Relaxed structures: P63/mmc Ru(10-11) on P4/nmm Ba2OTe(001)

6 cells of Ru(10-11) on 3 of Ba2OTe(001), with [2-1-1-3] along [100]; the film is strained by +1.1% and −4.3% in the plane and +1.5% along its normal. The learned potential PET-MAD placed the film on the substrate, for up to three pairs of terminations. DFT then relaxed up to 6 Å on each side of the interface, with the rest of the substrate held and the rest of the film rigid, and the same atoms of each slab alone.

The interface (Ba24O12Ru72Te12), relaxed in r2SCAN+rVV10:
120
Lattice="5.0417 0 0 0 15.1252 0 0 0 43.2" pbc="T T F"
Ba 0.003 2.524 6.793
Ba 0.003 7.565 6.793
Ba 0.003 12.607 6.793
Te 2.523 0.003 7.114
Te 2.523 5.045 7.114
Te 2.523 10.087 7.114
O 0.005 2.526 9.173
O 0.005 7.567 9.173
O 0.005 12.609 9.173
Ba 5.036 0 10.079
Ba 2.514 2.521 10.074
Ba 5.036 5.042 10.079
Ba 2.514 7.563 10.074
Ba 5.036 10.083 10.079
Ba 2.514 12.605 10.074
O 2.521 0 10.955
O 2.521 5.042 10.955
O 2.521 10.084 10.955
Te 0 2.521 13.04
Te 0 7.563 13.04
Te 0 12.604 13.04
Ba 2.521 0 13.394
Ba 2.521 5.042 13.394
Ba 2.521 10.084 13.394
Ba 0 2.521 16.708
Ba 0 7.563 16.708
Ba 0 12.604 16.708
Te 2.521 0 17.062
Te 2.521 5.042 17.062
Te 2.521 10.084 17.062
O 0 2.521 19.147
O 0 7.563 19.147
O 0 12.604 19.147
Ba 2.529 2.503 20.006
Ba 0.015 5.031 20.007
Ba 2.527 7.578 19.973
Ba 5.034 10.112 20.036
Ba 2.53 12.593 20.017
Ba 0.042 15.1 20.003
O 2.576 0.032 20.783
O 2.503 10.01 20.839
O 2.55 5.067 20.853
Te 0.047 12.579 22.905
Ba 2.513 5 23.302
Ba 2.451 10.174 23.341
Ba 2.721 15.033 23.271
Te 0.15 2.475 23.375
Te 4.946 7.609 23.551
Ru 0.003 12.38 25.732
Ru 1.712 2.238 25.86
Ru 3.436 7.304 25.887
Ru 2.597 4.777 25.993
Ru 4.272 9.841 25.969
Ru 0.864 14.858 25.975
Ru 4.234 2.848 26.113
Ru 0.935 7.925 26.143
Ru 0.082 5.387 26.227
Ru 2.57 12.964 26.218
Ru 3.404 0.352 26.274
Ru 1.723 10.482 26.273
Ru 0.258 1.31 27.896
Ru 1.092 3.79 27.908
Ru 1.951 6.351 27.901
Ru 2.792 8.83 27.901
Ru 3.616 11.351 27.91
Ru 4.45 13.864 27.933
Ru 2.797 1.939 28.219
Ru 3.661 4.447 28.224
Ru 4.514 6.971 28.194
Ru 0.301 9.498 28.229
Ru 1.114 12.019 28.221
Ru 1.951 14.535 28.234
Ru 3.795 0.305 29.985
Ru 4.635 2.827 30
Ru 0.443 5.348 29.984
Ru 1.276 7.868 29.996
Ru 2.124 10.393 29.986
Ru 2.954 12.911 30
Ru 1.314 0.963 30.319
Ru 2.155 3.481 30.32
Ru 3.002 6.005 30.317
Ru 3.832 8.52 30.323
Ru 4.679 11.045 30.318
Ru 0.466 13.564 30.328
Ru 3.148 1.859 32.051
Ru 3.988 4.38 32.051
Ru 4.829 6.901 32.051
Ru 0.627 9.422 32.051
Ru 1.467 11.942 32.051
Ru 2.308 14.463 32.051
Ru 0.666 2.518 32.381
Ru 1.506 5.039 32.381
Ru 2.346 7.56 32.381
Ru 3.187 10.081 32.381
Ru 4.027 12.602 32.381
Ru 4.867 15.122 32.381
Ru 1.671 0.896 34.157
Ru 2.511 3.417 34.157
Ru 3.351 5.938 34.157
Ru 4.192 8.459 34.157
Ru 5.032 10.98 34.157
Ru 0.83 13.501 34.157
Ru 4.219 1.547 34.448
Ru 0.017 4.068 34.448
Ru 0.858 6.589 34.448
Ru 1.698 9.11 34.448
Ru 2.538 11.63 34.448
Ru 3.378 14.151 34.448
Ru 1.074 2.458 36.172
Ru 1.914 4.979 36.172
Ru 2.754 7.5 36.172
Ru 3.595 10.02 36.172
Ru 4.435 12.541 36.172
Ru 0.233 15.062 36.172
Ru 2.772 0.568 36.439
Ru 3.612 3.089 36.439
Ru 4.453 5.61 36.439
Ru 0.251 8.13 36.439
Ru 1.091 10.651 36.439
Ru 1.932 13.172 36.439

The strained slab of P63/mmc Ru(10-11) alone (Ru72), relaxed in r2SCAN+rVV10:
72
Lattice="5.0417 0 0 0 15.1252 0 0 0 24" pbc="T T F"
Ru 1.785 2.253 6.747
Ru 2.625 4.774 6.747
Ru 3.465 7.295 6.747
Ru 4.306 9.816 6.747
Ru 0.104 12.337 6.747
Ru 0.945 14.857 6.747
Ru 3.456 0.346 7.025
Ru 4.296 2.868 7.025
Ru 0.095 5.388 7.025
Ru 0.935 7.909 7.025
Ru 1.775 10.43 7.025
Ru 2.616 12.951 7.025
Ru 0.31 1.277 8.727
Ru 1.15 3.798 8.727
Ru 1.99 6.319 8.727
Ru 2.831 8.839 8.727
Ru 3.671 11.36 8.727
Ru 4.511 13.881 8.727
Ru 2.85 1.922 9.025
Ru 3.69 4.443 9.025
Ru 4.531 6.964 9.025
Ru 0.329 9.485 9.025
Ru 1.17 12.006 9.025
Ru 2.01 14.527 9.025
Ru 3.846 0.299 10.806
Ru 4.686 2.82 10.806
Ru 0.485 5.341 10.806
Ru 1.325 7.862 10.806
Ru 2.165 10.383 10.806
Ru 3.006 12.904 10.806
Ru 1.359 0.952 11.134
Ru 2.199 3.473 11.134
Ru 3.039 5.994 11.134
Ru 3.88 8.515 11.134
Ru 4.72 11.036 11.134
Ru 0.519 13.556 11.134
Ru 3.196 1.852 12.864
Ru 4.036 4.373 12.864
Ru 4.876 6.894 12.864
Ru 0.675 9.415 12.864
Ru 1.515 11.936 12.864
Ru 2.355 14.457 12.864
Ru 0.713 2.511 13.194
Ru 1.554 5.032 13.194
Ru 2.394 7.553 13.194
Ru 3.234 10.074 13.194
Ru 4.074 12.595 13.194
Ru 4.915 15.116 13.194
Ru 1.718 0.889 14.97
Ru 2.559 3.41 14.97
Ru 3.399 5.931 14.97
Ru 4.239 8.452 14.97
Ru 0.038 10.973 14.97
Ru 0.878 13.494 14.97
Ru 4.266 1.54 15.261
Ru 0.065 4.061 15.261
Ru 0.905 6.582 15.261
Ru 1.746 9.103 15.261
Ru 2.586 11.624 15.261
Ru 3.426 14.144 15.261
Ru 1.121 2.451 16.985
Ru 1.962 4.972 16.985
Ru 2.802 7.493 16.985
Ru 3.642 10.014 16.985
Ru 4.482 12.534 16.985
Ru 0.281 15.055 16.985
Ru 2.82 0.561 17.252
Ru 3.66 3.082 17.252
Ru 4.5 5.603 17.252
Ru 0.299 8.124 17.252
Ru 1.139 10.645 17.252
Ru 1.979 13.165 17.252
